Relaxed surfaces of Si3N4 (Fd-3m)

Miller indices refer to the conventional cell with roughly a = 7.7 Å. A slab's termination, or an adsorbate's site, needn't be the most stable one. Unless it was free, the lattice is the bulk crystal's, which may come from another functional.

A (210) slab (48 N and 36 Si atoms), relaxed in r2SCAN with the first 34 atoms held:
84
Lattice="7.7302 0 0 -3.8651 8.6427 0 0 0 24.1942" pbc="T T F"
Si 0 3.457 10.343
N 5.855 3.534 10.317
N 0.058 7.753 10.266
Si 1.933 7.778 10.343
N 1.875 3.38 10.369
N 3.808 7.804 10.42
Si 4.831 2.161 10.775
N -0.058 5.16 11.13
N 5.855 0.787 11.233
Si 0 0.864 11.207
N 1.875 0.941 11.181
Si -1.933 5.186 11.207
N 3.923 5.211 11.284
Si -0.966 8.211 11.639
N 0.058 2.567 11.994
N 1.99 6.991 12.046
Si 1.933 2.593 12.071
N 3.808 2.619 12.149
N -1.99 6.837 12.097
Si 3.865 6.914 12.071
Si 0.966 5.618 12.503
Si 5.798 0 12.936
Si 3.865 4.321 12.936
N 5.74 4.399 12.91
N 3.808 8.617 12.858
N 3.923 0.026 13.013
N 1.99 4.244 12.961
Si -0.966 3.025 13.368
N 3.923 6.024 13.723
Si 3.865 1.729 13.8
N 5.74 1.651 13.826
N 1.99 1.806 13.774
Si -1.933 6.05 13.8
N -0.058 6.076 13.877
N 1.924 5.223 6.647
Si 1.217 4.027 7.458
N 2.095 2.599 7.718
N 5.573 2.77 7.652
Si 2.01 6.574 7.661
N 3.58 7.301 7.65
N 0.287 7.054 7.815
Si 3.793 2.829 8.033
Si 6.482 1.494 8.367
N 2.038 0.047 8.609
N -0.101 4.329 8.614
N 5.632 0.144 8.729
Si 5.729 4.312 8.686
N 3.964 4.376 8.65
Si -0.079 8.515 8.684
Si -2.962 7.423 8.879
Si 1.899 1.646 9.353
N 3.768 1.7 9.386
N -1.865 5.985 9.361
Si 0.007 6.085 9.36
N 0.045 1.79 9.488
N 1.88 6.098 9.471
Si 2.898 4.774 9.948
Si 0.962 0.433 14.191
N 3.792 3.396 14.6
Si 1.926 3.474 14.599
N 0.073 3.481 14.704
N -1.898 7.731 14.655
Si 0.041 7.696 14.732
N 1.893 7.88 14.726
Si 2.93 6.483 15.144
N 3.979 0.812 15.512
Si 5.813 1.01 15.468
N -0.094 0.909 15.647
N 1.918 5.114 15.553
N -1.907 5.207 15.637
Si 0.012 5.227 15.735
Si 4.775 3.821 16.169
N 1.806 2.502 16.343
Si -0.076 2.722 16.314
Si -1.918 6.926 16.304
N -0.167 6.865 16.303
N 5.911 2.479 16.429
N 3.972 6.951 16.461
Si 2.746 1.141 16.633
Si 2.093 4.12 17.051
Si -3.715 8.528 17.101
N 0.323 4.189 17.228
N -1.984 8.527 17.324
N 3.704 4.009 17.453
